Relaxed surfaces of RhGeK3 (P4/nmm)

Miller indices refer to the conventional cell with roughly a = 4.2 Å, c = 25.6 Å. A slab's termination, or an adsorbate's site, needn't be the most stable one. Unless it was free, the lattice is the bulk crystal's, which may come from another functional.

A (001) slab (2 Ge, 6 K and 2 Rh atoms), relaxed in RPBE with the first 5 atoms held:
10
Lattice="4.2164 0 0 0 4.2164 0 0 0 36.8864" pbc="T T F"
Ge 0 2.108 12.072
K 2.108 0 13.807
K 0 2.108 17.758
K 2.108 0 21.525
K 0 2.108 25.34
K 0 2.108 7.81
Ge 2.108 0 9.486
Rh 0 0 10.784
Rh 2.108 2.108 10.784
K 2.108 0 29.218

A (001) slab with H added as an adsorbate (4 Ge, 1 H, 12 K and 4 Rh atoms), relaxed in RPBE with the first 18 atoms held:
21
Lattice="4.2164 4.2164 0 -4.2164 4.2164 0 0 0 36.8864" pbc="T T F"
K 0 2.108 6.56
K 0 6.325 6.56
Ge -2.108 4.216 8.236
Ge 2.108 4.216 8.236
Rh 0 0 9.534
Rh -2.108 2.108 9.534
Rh 2.108 2.108 9.534
Rh 0 4.216 9.534
Ge 0 2.108 10.822
Ge 0 6.325 10.822
K -2.108 4.216 12.557
K 2.108 4.216 12.557
K 0 2.108 16.508
K 0 6.325 16.508
K -2.108 4.216 20.275
K 2.108 4.216 20.275
K 0 2.108 24.09
K 0 6.325 24.09
H 0 2.108 27.154
K -2.108 4.216 27.592
K 2.108 4.216 27.592

A (001) slab with H added as an adsorbate (4 Ge, 1 H, 12 K and 4 Rh atoms), relaxed in RPBE with the first 12 atoms held:
21
Lattice="4.2164 4.2164 0 -4.2164 4.2164 0 0 0 36.8864" pbc="T T F"
K -2.108 4.216 6.418
K 2.108 4.216 6.418
K 0 2.108 10.296
K 0 6.325 10.296
K -2.108 4.216 14.112
K 2.108 4.216 14.112
K 0 2.108 17.878
K 0 6.325 17.878
K -2.108 4.216 21.83
K 2.108 4.216 21.83
Ge 0 2.108 23.564
Ge 0 6.325 23.564
Rh 2.108 2.162 24.851
Rh 0.054 4.216 24.85
Rh 4.162 4.216 24.85
Rh 2.108 6.27 24.85
Ge -2.108 4.216 25.96
Ge 2.108 4.216 26.245
H -2.108 4.214 27.669
K -0.001 2.11 27.797
K 0.001 6.326 27.797

A (001) slab (4 Ge, 12 K and 4 Rh atoms), relaxed in RPBE with the first 18 atoms held:
20
Lattice="4.2164 4.2164 0 -4.2164 4.2164 0 0 0 36.8864" pbc="T T F"
K 0 2.108 6.56
K 0 6.325 6.56
Ge -2.108 4.216 8.236
Ge 2.108 4.216 8.236
Rh 0 0 9.534
Rh -2.108 2.108 9.534
Rh 2.108 2.108 9.534
Rh 0 4.216 9.534
Ge 0 2.108 10.822
Ge 0 6.325 10.822
K -2.108 4.216 12.557
K 2.108 4.216 12.557
K 0 2.108 16.508
K 0 6.325 16.508
K -2.108 4.216 20.275
K 2.108 4.216 20.275
K 0 2.108 24.09
K 0 6.325 24.09
K -2.108 4.216 27.918
K 2.108 4.216 27.918
